Relaxed structures: amorphous Ta40Cu26Hf18Ti16

A learned potential made each cell by melting and quenching, and DFT then relaxed it at 0 K.

A cell of the glass, with its volume free (26 Cu, 18 Hf, 40 Ta and 16 Ti atoms), relaxed in r2SCAN:
100
Lattice="11.9801 0 0 0 11.9801 0 0 0 11.9801" pbc="T T T"
Ta 6.989 7.536 0.284
Ta 8.548 0.417 0.374
Ti 3.81 2.129 0.386
Ta 1.825 9.341 0.387
Ta 2.575 6.689 0.639
Cu 4.435 8.486 0.622
Ti 11.039 10.368 0.938
Cu 11.294 1.012 1.285
Cu 9.56 7.705 1.319
Cu 1.001 4.697 1.493
Cu 8.418 9.914 1.49
Cu 3.383 4.331 1.747
Hf 10.32 5.226 1.698
Ta 6.007 0.701 1.829
Cu 5.718 3.457 1.943
Ti 0.224 7.659 2.042
Ta 7.525 5.316 2.293
Ta 5.704 9.872 2.269
Hf 1.532 2.087 2.407
Ta 8.4 2.351 2.418
Ta 3.33 11.586 2.417
Hf 5.167 6.784 2.607
Ta 2.954 8.679 2.941
Cu 10.197 0.023 3.07
Ti 7.74 8.066 3.109
Cu 10.233 9.341 3.132
Ta 0.779 10.493 3.146
Cu 4.137 2.148 3.244
Cu 2.385 6.123 3.296
Cu 10.927 2.496 3.409
Ta 7.817 11.076 3.718
Hf 0.11 4.958 4.011
Ti 9.995 6.995 4.073
Ta 9.206 4.352 4.342
Ta 4.212 4.572 4.278
Cu 2.713 0.686 4.608
Ta 6.566 3.134 4.62
Ti 5.442 0.275 4.685
Ta 5.657 9.065 4.745
Cu 1.688 2.891 4.875
Hf 0.764 7.853 4.885
Ta 8.793 1.383 5.101
Ta 6.889 6.177 5.056
Hf 0.122 0.643 5.183
Ta 2.783 9.953 5.197
Ta 10.093 10.564 5.336
Ta 3.874 7.084 5.495
Cu 8.227 8.537 5.706
Hf 4.016 2.564 6.296
Hf 2.086 5.085 6.319
Ti 10.942 5.799 6.419
Cu 10.595 8.2 6.442
Hf 11.164 3.125 6.456
Cu 5.186 10.701 6.603
Ti 8.337 3.749 6.75
Ta 7.691 10.877 6.687
Ta 0.455 10.163 6.915
Ta 5.559 4.918 7.019
Hf 2.963 11.854 7.134
Cu 1.529 2.147 7.202
Ti 5.843 7.901 7.401
Ta 9.909 0.636 7.454
Hf 6.572 1.446 7.473
Ta 8.417 6.617 7.595
Ti 1.579 7.776 7.583
Cu 3.688 9.074 7.606
Ta 9.85 9.833 8.259
Cu 0.733 5.317 8.475
Ta 0.56 0.231 8.643
Cu 2.622 3.673 8.624
Cu 7.567 4.269 8.949
Ta 10.184 4.606 8.936
Ti 10.957 7.303 8.891
Hf 3.508 6.154 8.954
Ta 5.254 11.064 9.111
Ti 0.145 2.734 9.446
Ta 7.466 8.772 9.389
Hf 5.129 3.436 9.5
Ta 8.011 11.635 9.512
Ta 8.883 2.2 9.644
Ta 2.485 10.316 9.561
Ta 3.201 1.226 9.729
Ta 6.306 6.237 9.693
Ti 0.011 9.74 10.089
Cu 1.592 7.621 10.214
Ti 4.691 8.472 10.244
Ta 10.612 0.176 10.526
Hf 9.149 6.316 10.938
Ti 6.072 1.141 10.971
Cu 2.758 4.219 11.022
Hf 0.201 5.368 11.044
Ta 9.352 9.472 11.106
Ta 6.612 10.37 11.605
Cu 11.465 7.815 11.657
Ta 4.064 11.271 11.748
Hf 1.361 0.107 11.827
Hf 7.379 3.689 11.797
Ti 4.909 5.494 11.814
Cu 1.094 2.727 11.88
Hf 10.377 2.966 11.892

A cell of the glass, with its volume free (26 Cu, 18 Hf, 40 Ta and 16 Ti atoms), relaxed in r2SCAN:
100
Lattice="11.9663 0 0 0 11.9663 0 0 0 11.9663" pbc="T T T"
Ta 2.43 3.297 0.027
Hf 8.661 10.984 0.274
Ti 3.003 7.838 0.416
Ta 2.094 10.452 0.413
Cu 4.975 9.655 0.45
Ta 0.936 1.001 0.673
Cu 10.382 1.523 0.712
Cu 10.594 6.144 0.704
Ta 3.919 0.59 0.797
Ti 7.169 8.393 0.818
Ta 6.752 1.731 0.882
Hf 5.781 5.348 0.885
Cu 8.647 3.506 1.118
Ta 11.789 3.655 1.169
Ta 1.288 5.96 1.584
Cu 4.696 3.007 1.694
Hf 11.286 10.786 2.009
Ta 6.428 11.2 2.03
Ta 8.223 5.986 2.199
Cu 3.575 5.028 2.264
Ti 9.882 8.226 2.266
Cu 8.841 0.965 2.35
Ta 2.313 2.591 2.611
Ta 1.311 8.719 2.588
Cu 3.984 7.383 2.758
Ti 4.103 9.907 2.893
Ta 2.012 11.67 2.948
Cu 11.14 6.066 3.125
Ta 6.509 8.34 3.193
Ta 11.744 1.468 3.281
Hf 9.847 3.51 3.407
Ta 4.654 0.933 3.455
Hf 6.795 3.372 3.458
Ta 8.761 10.409 3.471
Cu 0.599 3.952 3.95
Cu 7.359 0.829 4.196
Ti 5.707 5.932 4.169
Hf 2.179 6.281 4.34
Ta 4.011 3.742 4.649
Cu 9.771 0.6 4.672
Ti 11.288 8.338 4.757
Ti 8.51 8.17 4.949
Ti 6.447 10.534 4.935
Ta 8.474 5.41 4.999
Cu 2.046 8.921 5.09
Ta 2.22 1.62 5.247
Hf 0.416 11.281 5.155
Ta 3.627 10.996 5.352
Ta 4.714 8.347 5.499
Ta 11.185 5.446 5.656
Ta 5.365 1.344 6.007
Ta 11.35 2.452 6.025
Ta 8.522 2.584 5.952
Ti 1.698 4.246 6.324
Ta 6.26 4.174 6.41
Hf 9.804 10.462 6.395
Cu 7.783 0.186 6.669
Ta 3.934 5.838 6.8
Ta 6.787 6.901 6.759
Ti 1.205 6.913 6.951
Ti 0.421 9.491 7.111
Ti 10.081 7.411 7.253
Cu 3.052 9.145 7.48
Cu 7.792 9.23 7.476
Ti 2.563 11.78 7.545
Ta 3.948 2.945 7.616
Hf 5.584 10.688 7.7
Cu 1.268 2.256 7.961
Hf 8.594 4.742 8.046
Ta 11.855 11.958 8.138
Hf 11.611 4.706 8.32
Cu 5.118 8.038 8.35
Ti 9.929 1.874 8.447
Hf 6.863 2.167 8.575
Cu 4.636 0.78 8.878
Cu 8.121 7.21 9.012
Cu 0.239 7.601 9.161
Ta 10.39 9.49 9.19
Ta 8.416 11.467 9.181
Ta 2.526 4.228 9.33
Hf 5.585 5.287 9.265
Hf 2.849 7.23 9.43
Ti 1.329 10.019 9.664
Cu 10.256 6.619 9.926
Hf 6.872 9.188 10.098
Ta 3.964 10.084 10.123
Hf 2.403 0.824 10.175
Ta 0.032 2.587 10.361
Ta 8.709 1.612 10.806
Ta 4.85 2.743 10.845
Ta 11.208 11.552 10.821
Cu 7.184 3.842 10.944
Hf 9.756 4.323 10.866
Ta 0.643 5.505 10.938
Ta 6.072 11.869 10.878
Cu 5.135 7.45 10.96
Cu 7.623 6.249 11.181
Cu 3.561 5.514 11.456
Ti 9.283 8.251 11.489
Hf 0.032 8.457 11.886

A cell of the glass, with its volume free (26 Cu, 18 Hf, 40 Ta and 16 Ti atoms), relaxed in r2SCAN:
100
Lattice="11.966 0 0 0 11.966 0 0 0 11.966" pbc="T T T"
Ta 11.767 1.69 0.037
Cu 1.863 3.432 0.033
Hf 10.533 7.387 0.123
Ti 6.964 10.461 0.334
Ta 0.189 10.726 0.298
Cu 1.035 5.815 0.835
Ti 4.229 2.423 0.927
Ta 8.434 5.231 1.064
Cu 7.417 7.848 1.065
Cu 2.557 9.882 1.362
Cu 9.815 9.865 1.408
Ti 5.686 5.735 1.459
Cu 2.979 7.16 1.471
Ti 2.039 0.551 1.825
Ta 6.872 2.979 1.932
Hf 4.974 8.813 1.92
Ta 8.196 0.485 2.143
Ta 9.837 2.91 2.093
Hf 3.047 4.669 2.217
Ti 11.13 0.278 2.273
Ta 0.209 8.19 2.343
Ta 10.944 5.507 2.43
Hf 5.307 11.815 2.409
Ta 0.625 3.064 2.482
Ti 9.231 7.619 2.705
Ta 7.564 9.756 2.881
Cu 0.859 10.533 3.075
Cu 2.699 8.531 3.442
Cu 6.662 7.143 3.487
Hf 3.573 2.01 3.82
Cu 3.21 10.864 3.797
Cu 4.181 6.742 3.896
Hf 8.404 5.047 4.11
Ta 1.435 5.994 4.098
Hf 5.42 4.513 4.265
Cu 11.345 1.667 4.393
Hf 10.327 10.112 4.386
Ta 6.26 1.83 4.461
Ti 8.789 1.984 4.466
Ta 10.804 7.034 4.741
Ta 5.223 9.22 4.742
Ta 7.377 11.228 4.913
Ti 1.403 0.237 5.005
Ta 11.106 4.19 5.093
Ti 1.613 3.141 5.339
Hf 1.105 8.814 5.366
Hf 8.187 8.355 5.551
Cu 3.362 4.939 5.71
Ti 4.699 11.934 5.713
Cu 9.936 0.462 6.026
Ta 6.372 6.527 6.235
Ta 7.162 3.79 6.571
Hf 3.53 7.442 6.551
Ta 4.634 2.522 6.847
Cu 9.495 2.847 6.765
Ta 0.603 6.136 6.843
Ta 9.418 5.79 6.937
Ta 7.184 0.822 7.041
Ta 3.059 10.338 6.966
Ti 11.838 1.774 7.085
Ta 10.699 8.437 7.134
Ta 6.084 9.807 7.268
Hf 0.102 10.98 7.252
Ta 8.983 10.549 7.365
Ta 2.41 1.141 7.517
Ta 2.203 3.973 7.902
Hf 4.914 4.933 8.286
Ti 1.241 8.543 8.375
Ta 11.349 3.996 8.454
Ta 8.171 8.134 8.55
Cu 7.33 5.574 8.698
Cu 5.536 7.39 8.685
Ta 4.79 0.02 8.778
Ti 9.548 1.193 8.844
Cu 8.863 3.754 8.932
Cu 2.884 6.669 9.035
Ta 6.64 2.381 9.078
Ti 3.863 9.108 9.294
Hf 10.822 6.668 9.358
Ta 7.565 11.355 9.626
Cu 11.752 0.45 9.716
Cu 1.067 2.479 9.759
Ta 3.85 2.571 9.845
Hf 10.718 9.87 9.774
Hf 1.964 10.983 9.801
Ti 1.216 5.229 10.174
Cu 6.165 9.28 10.161
Cu 8.852 5.42 10.531
Ti 6.733 6.816 10.909
Cu 8.573 8.944 11.066
Ta 6.218 4.046 11.226
Hf 3.792 5.486 11.213
Cu 2.331 1.04 11.336
Hf 1.635 8.225 11.348
Ta 8.696 2.6 11.419
Cu 4.528 8.076 11.549
Ta 6.249 1.112 11.582
Ta 4.265 11.108 11.6
Ta 9.528 11.903 11.705
Ta 10.966 4.324 11.752

A cell of the glass, with its volume free (26 Cu, 18 Hf, 40 Ta and 16 Ti atoms), relaxed in r2SCAN:
100
Lattice="11.9762 0 0 0 11.9762 0 0 0 11.9762" pbc="T T T"
Cu 6.272 10.307 0.22
Cu 1.417 5.815 0.424
Ti 5.468 6.576 0.49
Hf 1.044 0.715 0.576
Ta 7.402 1.216 0.63
Cu 11.8 7.87 0.633
Hf 10.718 5.459 0.653
Ti 4.039 11.707 0.687
Cu 3.078 7.356 0.762
Hf 8.98 8.141 0.82
Cu 1.977 3.209 0.931
Cu 11.414 2.87 1.034
Hf 1.918 9.769 1.218
Ta 4.579 2.25 1.413
Ta 10.003 0.426 1.795
Ta 6.589 4.12 1.772
Cu 4.628 9.397 1.804
Cu 6.69 8.183 1.931
Ta 10.834 9.776 2.09
Ta 9.213 3.061 2.189
Ta 3.776 5.031 2.261
Hf 7.493 10.77 2.375
Cu 8.483 5.955 2.479
Cu 2.474 0.287 2.676
Ta 0.898 4.745 2.681
Ta 1.284 7.466 2.898
Cu 10.663 7.082 2.963
Cu 3.844 7.641 3.207
Ti 0.012 1.923 3.29
Hf 4.856 0.021 3.607
Ta 7.338 1.502 3.59
Ti 0.512 11.126 3.586
Ta 2.679 2.61 3.689
Cu 3.068 10.009 3.673
Hf 6.102 6.37 3.85
Ta 8.559 8.714 3.858
Ti 10.508 4.681 4.044
Cu 5.724 9.259 4.068
Ti 9.695 11.245 4.233
Ta 5.196 3.424 4.288
Ta 7.855 4.181 4.492
Ti 11.343 8.911 4.804
Ta 9.82 2.064 5.02
Hf 3.054 5.436 5.003
Cu 0.699 3.692 5.051
Ti 0.284 6.419 5.19
Ta 9.046 6.736 5.407
Ti 7.217 11.038 5.421
Ta 2.404 0.006 5.51
Ta 2.092 8.526 5.521
Cu 4.549 7.523 5.663
Cu 5.111 1.112 5.888
Cu 6.923 8.249 6.089
Cu 11.414 11.229 6.053
Hf 4.462 10.15 6.322
Ta 3.128 2.82 6.358
Hf 0.329 1.573 6.59
Ta 7.343 2.359 6.61
Ta 6.194 5.113 6.613
Ta 9.412 9.335 6.634
Ta 9.461 4.553 6.839
Ti 9.152 0.265 6.97
Hf 0.42 4.486 7.47
Ti 2.312 6.71 7.598
Cu 6.259 0.04 7.705
Hf 11.378 7.333 7.738
Hf 1.029 10.202 7.719
Hf 3.471 0.463 8.106
Hf 5.289 7.574 8.121
Ta 8.189 6.878 8.251
Ta 7.624 9.931 8.447
Cu 5.467 2.285 8.46
Ti 10.138 2.468 8.587
Cu 3.07 8.96 8.63
Cu 1.805 2.765 8.693
Hf 3.894 4.404 8.715
Ta 7.657 4.088 8.94
Ti 10.338 10.897 8.913
Cu 5.086 10.211 8.967
Ta 0.656 0.581 9.499
Ta 7.893 1.149 9.537
Ta 10.264 5.292 9.612
Ta 1.138 5.565 9.859
Cu 5.872 5.779 9.93
Ti 9.853 8.312 10.045
Cu 3.574 6.776 10.16
Hf 1.169 8.225 10.438
Ta 5.569 0.236 10.516
Ta 2.52 11.008 10.522
Hf 6.936 8.306 10.598
Ta 3.224 1.907 10.696
Ti 0.252 3.226 10.682
Ta 6 3.113 11.038
Ta 10.377 0.988 11.104
Ta 4.168 9.1 11.135
Ta 8.622 10.799 11.168
Ta 9.038 3.291 11.259
Ta 11.502 10.459 11.349
Ta 7.987 5.7 11.509
Ti 3.704 4.602 11.609

A cell of the glass, with its volume free (26 Cu, 18 Hf, 40 Ta and 16 Ti atoms), relaxed in r2SCAN:
100
Lattice="11.9736 0 0 0 11.9736 0 0 0 11.9736" pbc="T T T"
Ti 4.2 11.634 0.037
Ta 11.683 1.835 0.446
Ta 10.526 11.381 0.412
Cu 10.219 8.903 0.543
Ta 2.743 1.945 0.602
Ta 5.734 2.55 0.577
Ta 2.849 9.038 0.856
Ti 5.95 9.694 0.949
Ta 8.012 7.727 0.955
Hf 0.956 4.336 1.226
Hf 6.213 5.506 1.232
Ta 10.417 5.917 1.184
Ta 8.838 1.616 1.346
Cu 8.461 4.055 1.309
Ta 0.349 7.95 1.507
Ta 1.367 11.324 1.54
Ta 2.639 6.368 1.889
Ta 8.419 10.54 2.074
Ta 6.163 0.498 2.207
Ta 4.218 4.072 2.574
Ti 4.79 7.863 2.634
Cu 0.937 1.806 2.762
Ta 3.955 10.706 2.78
Cu 9.942 8.026 2.87
Cu 11.31 10.004 2.901
Hf 10.667 0.527 3.234
Ta 10.498 3.525 3.162
Ti 8.526 5.644 3.219
Hf 3.575 1.401 3.339
Ti 6.859 3.179 3.402
Ta 7.324 8.155 3.65
Hf 11.862 6.134 3.788
Hf 2.209 8.685 3.812
Cu 8.093 0.892 3.973
Hf 1.672 3.774 4.227
Ta 6.436 10.643 4.227
Ta 1.383 11.442 4.3
Cu 9.279 9.822 4.522
Ta 6.081 5.686 4.557
Ta 3.263 6.093 4.573
Cu 5.603 1.015 5.006
Ta 9.384 7.153 5.275
Cu 9.759 1.975 5.447
Ta 4.517 3.533 5.367
Ta 5.036 8.402 5.386
Hf 11.794 8.861 5.372
Ta 8.513 4.357 5.598
Cu 10.945 11.329 5.569
Ta 3.649 10.938 5.665
Cu 2.964 1.458 5.928
Hf 0.438 1.66 5.903
Cu 8.504 11.507 5.984
Ta 11.349 4.222 6.174
Cu 7.478 9.309 6.411
Ta 1.127 6.422 6.487
Ti 7.442 1.736 6.605
Ti 4.384 6.138 6.902
Ti 7.258 6.807 6.857
Ti 2.76 8.675 7.001
Ta 2.109 3.93 7.218
Ti 5.766 11.376 7.186
Ti 10.047 9.348 7.366
Cu 4.757 1.771 7.52
Ti 10.172 6.418 7.508
Hf 1.039 11.062 7.511
Hf 6.323 4.084 7.609
Ti 10.253 0.561 7.675
Cu 2.331 1.547 8.312
Hf 9.268 3.496 8.402
Hf 5.506 8.657 8.449
Cu 3.618 11.483 8.548
Ta 0.443 8.223 8.645
Cu 8.32 8.3 8.737
Hf 8.068 11.112 8.651
Ta 11.892 2.3 8.898
Cu 4.027 3.965 8.934
Ta 0.111 5.24 8.881
Cu 8.046 5.759 9.042
Ta 2.79 6.496 8.992
Cu 5.446 6.066 9.248
Ta 6.832 1.645 9.282
Ti 10.752 10.444 9.718
Hf 2.803 9.444 9.905
Cu 5.619 10.874 9.943
Ti 4.099 1.713 10.176
Ta 9.734 1.131 10.355
Ti 1.66 3.412 10.443
Cu 6.144 4.15 10.444
Hf 10.25 7.21 10.449
Cu 6.991 7.354 10.578
Hf 1.372 0.149 10.65
Cu 8.114 2.987 11.115
Ta 10.671 4.052 11.059
Ta 8.157 9.665 11.063
Ta 1.308 6.661 11.2
Cu 0.446 9.376 11.29
Cu 8.311 5.435 11.388
Hf 4.495 7.392 11.429
Ta 7.189 0.158 11.623
Ta 3.713 4.583 11.601

A cell of the glass, with its volume free (26 Cu, 18 Hf, 40 Ta and 16 Ti atoms), relaxed in r2SCAN:
100
Lattice="11.9706 0 0 0 11.9706 0 0 0 11.9706" pbc="T T T"
Hf 4.239 0.509 0.073
Cu 3.959 5.047 0.158
Hf 0.066 2.393 0.327
Cu 0.202 9.336 0.48
Ta 1.261 4.996 0.574
Hf 2.777 7.567 0.679
Ta 8.456 3.474 1.043
Ta 9.499 9.756 0.982
Ti 6.551 11.061 0.982
Ta 8.936 0.673 1.25
Ta 8.426 7.078 1.429
Cu 5.721 7.553 1.534
Ti 3.678 2.979 1.628
Hf 11.479 7.176 1.556
Ta 2.346 10.381 1.643
Ti 11.602 11.694 1.583
Ta 6.342 1.888 2.106
Cu 11.149 4.234 2.131
Hf 6.038 5.022 2.073
Ta 1.986 0.974 2.307
Cu 11.12 1.891 2.704
Ta 3.049 5.614 2.748
Ti 4.294 9.158 2.76
Ta 7.258 9.505 2.949
Cu 11.888 9.708 2.94
Ta 4.421 0.108 3.123
Ta 1.377 3.498 3.268
Ta 9.284 5.332 3.306
Ta 1.795 8.007 3.645
Ta 9.767 8.27 3.564
Ta 9.57 11.212 3.604
Ta 8.95 2.296 3.875
Cu 7.082 4.009 4.196
Ta 11.938 5.895 4.191
Ta 7.057 0.113 4.343
Hf 4.495 3.417 4.274
Ti 11.935 0.42 4.545
Hf 7.305 7.015 4.457
Ti 4.492 6.904 4.628
Ta 2.237 10.683 4.586
Ti 5.283 9.859 5.073
Ta 11.382 3.322 5.154
Hf 2.382 1.567 5.355
Ta 2.289 5.36 5.386
Ta 11.285 9.768 5.461
Cu 10.039 6.969 5.677
Ti 8.344 9.48 5.69
Cu 4.909 0.804 5.803
Ta 8.965 4.494 6.034
Ta 9.495 0.67 6.121
Cu 0.567 7.534 6.13
Ti 7.044 2.269 6.253
Ti 2.923 8.55 6.26
Hf 6.09 5.052 6.542
Cu 0.184 1.492 6.947
Cu 11.422 5.322 6.942
Cu 4.197 3.16 6.96
Ta 5.759 8.261 7.003
Cu 8.183 6.945 7.123
Ta 4.105 10.868 7.318
Hf 1.025 11.043 7.324
Hf 7.016 11.291 7.308
Ta 3.716 6.242 7.503
Hf 1.659 3.731 7.702
Cu 9.763 10.467 7.672
Ta 10.305 2.971 7.884
Cu 2.68 1.34 7.97
Hf 10.634 8.104 7.974
Cu 1.121 6.363 8.178
Cu 8.118 1.248 8.593
Cu 1.501 8.707 8.613
Cu 7.965 8.994 8.655
Cu 10.362 0.409 8.78
Hf 5.166 1.504 8.899
Hf 7.509 3.764 9.024
Ti 9.741 5.527 8.994
Ti 6.719 6.805 9.083
Ta 4.91 4.668 9.353
Hf 4.038 8.464 9.388
Ti 0.494 1.35 9.51
Ta 2.903 11.372 9.629
Ta 5.777 10.722 9.886
Ta 0.153 4.153 9.999
Hf 11.603 10.144 10.057
Ti 2.61 5.856 10.157
Ta 8.626 10.863 10.41
Ta 9.686 2.534 10.546
Hf 2.754 2.847 10.63
Ta 0.216 7.092 10.582
Ta 9.528 7.817 10.806
Cu 2.05 9.404 10.99
Ta 7.142 1.064 11.146
Cu 5.105 6.896 11.21
Cu 10.737 0.223 11.301
Ti 7.4 5.629 11.305
Ti 7.009 8.666 11.507
Ta 5.683 3.207 11.603
Cu 1.373 0.035 11.657
Ta 10.268 5.165 11.802
Cu 4.476 9.574 11.942
